Relaxed structures from a DFT study of TiHBr3 adsorbed on Al-terminated Al3Ti(110)

They can include metastable forms and reference structures, such as a clean host or a free molecule. Learned potentials proposed many of the starting structures, and made any amorphous part.

A slab (Al66Br3HTi19), relaxed in rev-vdW-DF2 with the first 48 atoms held:
89
Lattice="10.842 0 0 -2.7105 12.9145 0 0 0 25" pbc="T T F"
Al 1.355 2.152 6
Al 4.066 2.152 6
Al 6.776 2.152 6
Al 9.487 2.152 6
Al -1.355 6.457 6
Al 1.355 6.457 6
Al 4.066 6.457 6
Al 6.776 6.457 6
Al -1.355 10.762 6
Al 1.355 10.762 6
Al 4.066 10.762 6
Al 6.776 10.762 6
Al 0 0 7.355
Ti 2.711 0 7.355
Al 5.421 0 7.355
Ti 8.132 0 7.355
Ti 0 4.305 7.355
Al 2.71 4.305 7.355
Ti 5.421 4.305 7.355
Al 8.132 4.305 7.355
Al 0 8.61 7.355
Ti 2.711 8.61 7.355
Al 5.421 8.61 7.355
Ti 8.131 8.61 7.355
Al 1.355 2.152 8.71
Al 4.066 2.152 8.71
Al 6.776 2.152 8.71
Al 9.487 2.152 8.71
Al -1.355 6.457 8.71
Al 1.355 6.457 8.71
Al 4.066 6.457 8.71
Al 6.776 6.457 8.71
Al -1.355 10.762 8.71
Al 1.355 10.762 8.71
Al 4.066 10.762 8.71
Al 6.776 10.762 8.71
Ti 0 0 10.066
Al 2.711 0 10.066
Ti 5.421 0 10.066
Al 8.132 0 10.066
Al 0 4.305 10.066
Ti 2.71 4.305 10.066
Al 5.421 4.305 10.066
Ti 8.132 4.305 10.066
Ti 0 8.61 10.066
Al 2.711 8.61 10.066
Ti 5.421 8.61 10.066
Al 8.131 8.61 10.066
Al 1.355 2.148 11.41
Al 4.067 2.152 11.41
Al 6.778 2.159 11.412
Al 9.486 2.151 11.413
Al -1.35 6.456 11.389
Al 1.359 6.455 11.374
Al 4.063 6.452 11.387
Al 6.774 6.462 11.418
Al -1.354 10.758 11.413
Al 1.359 10.766 11.378
Al 4.061 10.762 11.371
Al 6.771 10.758 11.391
Ti 0.005 4.316 12.77
Ti 5.416 4.327 12.79
Ti 2.708 8.609 12.765
Ti 8.139 8.609 12.819
Ti 0.002 12.894 12.78
Ti 5.413 12.897 12.78
Al 0.011 8.608 12.937
Al 5.408 8.608 12.903
Al 5.418 0.029 12.955
Al 2.711 4.277 12.951
Al 8.128 4.337 12.999
Al 8.129 12.884 13.013
Al 1.39 6.446 14.009
Al 4.04 6.449 14.03
Al 1.376 10.768 14.014
Al 4.028 10.769 14.01
Al 1.346 2.147 14.066
Al 4.059 2.151 14.069
Al 6.777 2.154 14.069
Al 9.483 2.155 14.068
Al -1.306 6.418 14.108
Al 6.729 6.475 14.148
Al 6.728 10.759 14.097
Al -1.338 10.764 14.154
Ti 8.069 8.514 15.552
H 6.864 7.124 15.743
Br 6.186 9.883 16.53
Br -1.284 6.711 16.628
Br -1.137 10.288 16.608

A slab (Al66Br3HTi19), relaxed in rev-vdW-DF2 with the first 48 atoms held:
89
Lattice="10.842 0 0 -2.7105 12.9145 0 0 0 25" pbc="T T F"
Al 1.355 2.152 6
Al 4.066 2.152 6
Al 6.776 2.152 6
Al 9.487 2.152 6
Al -1.355 6.457 6
Al 1.355 6.457 6
Al 4.066 6.457 6
Al 6.776 6.457 6
Al -1.355 10.762 6
Al 1.355 10.762 6
Al 4.066 10.762 6
Al 6.776 10.762 6
Al 0 0 7.355
Ti 2.711 0 7.355
Al 5.421 0 7.355
Ti 8.132 0 7.355
Ti 0 4.305 7.355
Al 2.71 4.305 7.355
Ti 5.421 4.305 7.355
Al 8.132 4.305 7.355
Al 0 8.61 7.355
Ti 2.711 8.61 7.355
Al 5.421 8.61 7.355
Ti 8.131 8.61 7.355
Al 1.355 2.152 8.71
Al 4.066 2.152 8.71
Al 6.776 2.152 8.71
Al 9.487 2.152 8.71
Al -1.355 6.457 8.71
Al 1.355 6.457 8.71
Al 4.066 6.457 8.71
Al 6.776 6.457 8.71
Al -1.355 10.762 8.71
Al 1.355 10.762 8.71
Al 4.066 10.762 8.71
Al 6.776 10.762 8.71
Ti 0 0 10.066
Al 2.711 0 10.066
Ti 5.421 0 10.066
Al 8.132 0 10.066
Al 0 4.305 10.066
Ti 2.71 4.305 10.066
Al 5.421 4.305 10.066
Ti 8.132 4.305 10.066
Ti 0 8.61 10.066
Al 2.711 8.61 10.066
Ti 5.421 8.61 10.066
Al 8.131 8.61 10.066
Al 1.361 2.165 11.42
Al 4.071 2.151 11.372
Al 6.769 2.155 11.366
Al 9.48 2.163 11.401
Al -1.356 6.458 11.41
Al 1.353 6.456 11.412
Al 4.066 6.457 11.415
Al 6.777 6.46 11.413
Al -1.348 10.75 11.399
Al 1.358 10.759 11.374
Al 4.059 10.765 11.389
Al 6.766 10.758 11.429
Ti 8.121 0.007 12.74
Ti -0.006 4.307 12.767
Ti 5.416 4.305 12.77
Ti 2.712 8.61 12.775
Ti 8.128 8.614 12.764
Ti 0.004 12.91 12.757
Al -2.709 12.908 12.852
Al 2.71 12.91 12.941
Al 2.702 4.309 12.987
Al 8.128 4.32 12.992
Al 0 8.596 12.971
Al 5.426 8.616 13.01
Al 4.072 2.148 14
Al 6.753 2.164 13.99
Al 1.373 10.767 14.006
Al 4.062 10.767 14.027
Al 9.483 2.163 14.102
Al 1.354 6.443 14.072
Al 4.065 6.462 14.071
Al 6.771 6.473 14.07
Al 9.482 6.464 14.067
Al -1.34 10.724 14.115
Al 1.339 2.16 14.163
Al 6.776 10.807 14.153
Ti -2.692 12.863 15.557
H 6.971 11.48 15.747
Br 8.967 1.29 16.57
Br 1.645 1.752 16.637
Br -1.216 11.076 16.668
